Relaxed structures from a DFT study of Al on Ga's site next to interstitial H in GaN (P63mc)

They can include metastable forms and reference structures, such as a clean host or a free molecule. Learned potentials proposed many of the starting structures, and made any amorphous part.

A periodic cell (AlGa77HN78, charge -1), relaxed in r2SCAN:
157
Lattice="11.1433 -2.7573 5.1844 -1.5919 -8.2718 10.3687 6.3676 -5.5145 -10.3687" pbc="T T T"
N 7.96 -6.431 -8.423
Ga 6.37 -7.348 -7.782
N 6.371 -7.353 -5.828
N 9.558 -7.345 -5.827
N 12.759 -7.348 -5.818
N 4.769 -4.602 -5.806
Ga 6.366 -9.191 -5.192
Ga 4.78 -6.44 -5.176
Ga 7.96 -6.435 -5.18
Ga 11.158 -6.437 -5.181
N 9.564 -9.182 -3.253
N 6.366 -9.195 -3.248
N 12.736 -9.191 -3.23
N 15.916 -9.197 -3.228
N 4.78 -6.442 -3.223
N 7.954 -6.439 -3.225
N 11.142 -6.434 -3.228
N 3.185 -3.682 -3.226
N 6.365 -3.677 -3.224
Ga 4.762 -10.105 -2.614
Ga 7.97 -10.105 -2.616
Ga 11.142 -10.107 -2.591
Ga 14.329 -10.109 -2.593
Ga 6.368 -7.374 -2.567
Ga 9.55 -7.353 -2.591
Ga 12.733 -7.351 -2.591
Ga 15.907 -7.36 -2.58
Ga 4.777 -4.604 -2.587
Ga 7.957 -4.601 -2.586
N 6.331 -12.938 -0.698
N 4.697 -10.107 -0.699
N 8.025 -10.075 -0.702
N 11.159 -10.108 -0.639
N 14.331 -10.107 -0.641
N 6.367 -7.399 -0.618
N 3.175 -7.343 -0.64
N 9.559 -7.34 -0.638
N 12.735 -7.35 -0.636
N 4.781 -4.609 -0.634
N 7.958 -4.602 -0.631
N 11.14 -4.591 -0.641
N 3.192 -1.854 -0.638
Al 4.913 -11.869 0.041
Ga 7.841 -11.896 0.031
Ga 11.114 -11.949 0
Ga 14.314 -11.947 -0.012
Ga 6.356 -9.322 0.032
Ga 9.564 -9.184 -0.012
Ga 12.74 -9.19 0.001
Ga 4.789 -6.458 0.001
Ga 7.945 -6.454 0.004
Ga 11.143 -6.428 0.001
Ga 14.327 -6.434 0.006
Ga 3.19 -3.685 0
Ga 6.367 -3.677 0.002
Ga 9.548 -3.674 0.007
Ga 1.59 -0.935 -0.018
H 6.339 -11.044 0.656
N 14.314 -11.94 1.931
N 3.186 -9.192 1.946
N 9.547 -9.193 1.949
N 9.563 -14.713 1.959
N 4.731 -11.973 1.965
N 7.994 -11.972 2.006
N 11.147 -11.949 1.955
N 12.733 -9.189 1.955
N 6.365 -9.145 2.007
N 1.592 -6.434 1.951
N 4.772 -6.425 1.956
N 7.963 -6.421 1.96
N 11.141 -6.436 1.954
N 3.184 -3.673 1.954
N 6.373 -3.676 1.956
N 9.559 -3.661 1.963
Ga 6.358 -12.854 2.589
Ga 9.566 -12.877 2.607
Ga 12.737 -12.864 2.592
Ga 4.783 -10.122 2.59
Ga 7.948 -10.116 2.594
Ga 11.138 -10.112 2.59
Ga 14.325 -10.111 2.592
Ga 3.188 -7.357 2.587
Ga 9.547 -7.356 2.591
Ga 12.733 -7.353 2.594
Ga 6.367 -7.331 2.609
Ga 1.593 -4.595 2.588
Ga 4.778 -4.591 2.59
Ga 7.97 -4.586 2.597
Ga 11.145 -4.596 2.592
Ga 3.184 -1.829 2.587
Ga 6.38 -1.838 2.597
N 12.718 -12.864 4.544
N 1.597 -10.111 4.543
N 11.139 -10.109 4.546
N 3.186 -7.352 4.541
N 9.546 -7.356 4.547
N 12.733 -7.352 4.547
N 1.595 -4.593 4.539
N 4.784 -4.59 4.543
N 11.137 -4.612 4.543
N 14.421 -15.569 4.586
N 6.361 -12.87 4.552
N 9.555 -12.873 4.563
N 4.772 -10.11 4.553
N 7.957 -10.111 4.555
N 6.369 -7.334 4.566
N 7.978 -4.576 4.551
Ga 12.781 -14.704 5.185
Ga 7.956 -11.953 5.181
Ga 4.771 -11.949 5.188
Ga 11.14 -11.95 5.189
Ga 14.314 -11.945 5.166
Ga 3.185 -9.188 5.189
Ga 6.365 -9.184 5.18
Ga 9.546 -9.193 5.184
Ga 12.732 -9.189 5.182
Ga 1.593 -6.434 5.177
Ga 4.771 -6.427 5.193
Ga 7.965 -6.418 5.189
Ga 11.137 -6.437 5.183
Ga 3.191 -3.67 5.173
Ga 6.378 -3.671 5.185
Ga 9.577 -3.636 5.185
N 12.727 -14.707 7.142
N 7.955 -11.951 7.138
N 11.143 -11.948 7.142
N 3.181 -9.186 7.144
N 6.362 -9.191 7.137
N 9.548 -9.192 7.138
N 1.588 -6.435 7.121
N 4.764 -6.433 7.145
N 7.954 -6.434 7.142
N 11.142 -6.435 7.137
Ga 9.548 -12.867 7.775
Ga 12.742 -12.869 7.773
Ga 1.592 -10.112 7.778
Ga 4.771 -10.107 7.783
Ga 7.953 -10.112 7.773
Ga 11.143 -10.109 7.773
Ga -0.004 -7.368 7.756
Ga 6.357 -7.353 7.777
Ga 9.548 -7.352 7.774
Ga 3.165 -7.345 7.802
N 4.772 -10.106 9.737
N 7.954 -10.112 9.724
N 11.144 -10.11 9.722
N 6.353 -7.354 9.729
N 9.546 -7.351 9.722
N 3.143 -7.335 9.749
Ga 11.145 -11.952 10.357
Ga 3.174 -9.173 10.372
Ga 6.367 -9.191 10.377
Ga 9.548 -9.192 10.358
N 11.145 -11.967 12.3
N 6.382 -9.193 12.332
N 9.556 -9.189 12.296
Ga 7.988 -10.092 12.999
